Relaxed crystal structures

Sc6CoSb2 (P-62m), relaxed in r2SCAN+rVV10:
{"group": "P-62m", "cell": {"a": 7.642, "c": 3.861}, "sites": [["Sc", "3f", 0.394, 0, 0], ["Sc", "3g", 0.7648, 0, 0.5], ["Co", "1a", 0, 0, 0], ["Sb", "2d", "1/3", "2/3", 0.5]]}

Sc5SbSe4 (R-3m), relaxed in r2SCAN+rVV10:
{"group": "R-3m", "cell": {"a": 3.907, "c": 47.822}, "sites": [["Sb", "3a", 0, 0, 0], ["Sc", "6c", 0, 0, 0.2963], ["Sc", "6c", 0, 0, 0.1021], ["Sc", "3b", 0, 0, 0.5], ["Se", "6c", 0, 0, 0.403], ["Se", "6c", 0, 0, 0.1989]]}

Sc4Sb3Te (P63/mmc), relaxed in r2SCAN+rVV10:
{"group": "P6_3/mmc", "cell": {"a": 4.154, "c": 26.986}, "sites": [["Sb", "2a", 0, 0, 0], ["Sc", "4f", "1/3", "2/3", 0.0612], ["Sb", "4f", "1/3", "2/3", 0.624], ["Sc", "4e", 0, 0, 0.1827], ["Te", "2c", "1/3", "2/3", 0.25]]}

Sc5Sb4S (I4/mmm), relaxed in r2SCAN+rVV10:
{"group": "I4/mmm", "cell": {"a": 4.072, "c": 28.6}, "sites": [["Sc", "2a", 0, 0, 0], ["Sc", "4e", 0, 0, 0.2012], ["Sc", "4e", 0, 0, 0.4088], ["Sb", "4e", 0, 0, 0.0987], ["Sb", "4e", 0, 0, 0.3037], ["S", "2b", 0, 0, 0.5]]}

Sc5Sb4S (R-3m), relaxed in r2SCAN+rVV10:
{"group": "R-3m", "cell": {"a": 4.041, "c": 49.917}, "sites": [["S", "3a", 0, 0, 0], ["Sc", "6c", 0, 0, 0.3051], ["Sc", "6c", 0, 0, 0.0974], ["Sc", "3b", 0, 0, 0.5], ["Sb", "6c", 0, 0, 0.396], ["Sb", "6c", 0, 0, 0.2014]]}

Sc4SbS2 (Cmcm), relaxed in r2SCAN+rVV10:
{"group": "Cmcm", "cell": {"a": 3.804, "b": 12.077, "c": 12.325}, "sites": [["Sc", "4a", 0, 0, 0], ["Sc", "4c", 0, 0.4296, 0.25], ["Sc", "8f", 0, 0.263, 0.6165], ["Sb", "4c", 0, 0.1077, 0.25], ["S", "8f", 0, 0.367, 0.0582]]}

Sc4SbS2 (C2/m), relaxed in r2SCAN+rVV10:
{"group": "C2/m", "cell": {"a": 12.894, "b": 3.764, "c": 6.318, "beta": 98.12}, "sites": [["Sb", "2a", 0, 0, 0], ["S", "4i", 0.7426, 0, 0.2479], ["Sc", "4i", 0.1355, 0, 0.3951], ["Sc", "4i", 0.3589, 0, 0.1296]]}
